Relaxed crystal structures

HfTaPt6 (P63/mmc), relaxed in r2SCAN:
{"group": "P6_3/mmc", "cell": {"a": 5.61, "c": 9.3}, "sites": [["Hf", "2c", "1/3", "2/3", 0.25], ["Ta", "2a", 0, 0, 0], ["Pt", "6g", 0.5, 0, 0], ["Pt", "6h", 0.8348, 0.6696, 0.25]]}

ScZrPt6 (P63/mmc), relaxed in r2SCAN:
{"group": "P6_3/mmc", "cell": {"a": 5.653, "c": 9.284}, "sites": [["Sc", "2a", 0, 0, 0], ["Zr", "2c", "1/3", "2/3", 0.25], ["Pt", "6g", 0.5, 0, 0], ["Pt", "6h", 0.8291, 0.6582, 0.25]]}

ZrTiPt6 (P63/mmc), relaxed in r2SCAN:
{"group": "P6_3/mmc", "cell": {"a": 5.621, "c": 9.184}, "sites": [["Zr", "2a", 0, 0, 0], ["Ti", "2c", "1/3", "2/3", 0.25], ["Pt", "6g", 0.5, 0, 0], ["Pt", "6h", 0.8298, 0.6596, 0.25]]}

HfZrPt6 (P63/mmc), relaxed in r2SCAN:
{"group": "P6_3/mmc", "cell": {"a": 5.677, "c": 9.277}, "sites": [["Zr", "2a", 0, 0, 0], ["Hf", "2c", "1/3", "2/3", 0.25], ["Pt", "6g", 0.5, 0, 0], ["Pt", "6h", 0.83, 0.66, 0.25]]}

HfNbPt6 (P63/mmc), relaxed in r2SCAN:
{"group": "P6_3/mmc", "cell": {"a": 5.613, "c": 9.305}, "sites": [["Hf", "2c", "1/3", "2/3", 0.25], ["Nb", "2a", 0, 0, 0], ["Pt", "6g", 0.5, 0, 0], ["Pt", "6h", 0.8345, 0.669, 0.25]]}

ZrTaPt6 (P63/mmc), relaxed in r2SCAN:
{"group": "P6_3/mmc", "cell": {"a": 5.62, "c": 9.318}, "sites": [["Zr", "2c", "1/3", "2/3", 0.25], ["Ta", "2a", 0, 0, 0], ["Pt", "6g", 0.5, 0, 0], ["Pt", "6h", 0.8348, 0.6696, 0.25]]}

HfZrPt6 (P4/mmm), relaxed in r2SCAN:
{"group": "P4/mmm", "cell": {"a": 4.015, "c": 8.027}, "sites": [["Hf", "1a", 0, 0, 0], ["Zr", "1b", 0, 0, 0.5], ["Pt", "1c", 0.5, 0.5, 0], ["Pt", "1d", 0.5, 0.5, 0.5], ["Pt", "4i", 0, 0.5, 0.249]]}

ScZrPt6 (P4/mmm), relaxed in r2SCAN:
{"group": "P4/mmm", "cell": {"a": 4.002, "c": 7.992}, "sites": [["Sc", "1a", 0, 0, 0], ["Zr", "1b", 0, 0, 0.5], ["Pt", "1c", 0.5, 0.5, 0], ["Pt", "1d", 0.5, 0.5, 0.5], ["Pt", "4i", 0, 0.5, 0.2497]]}
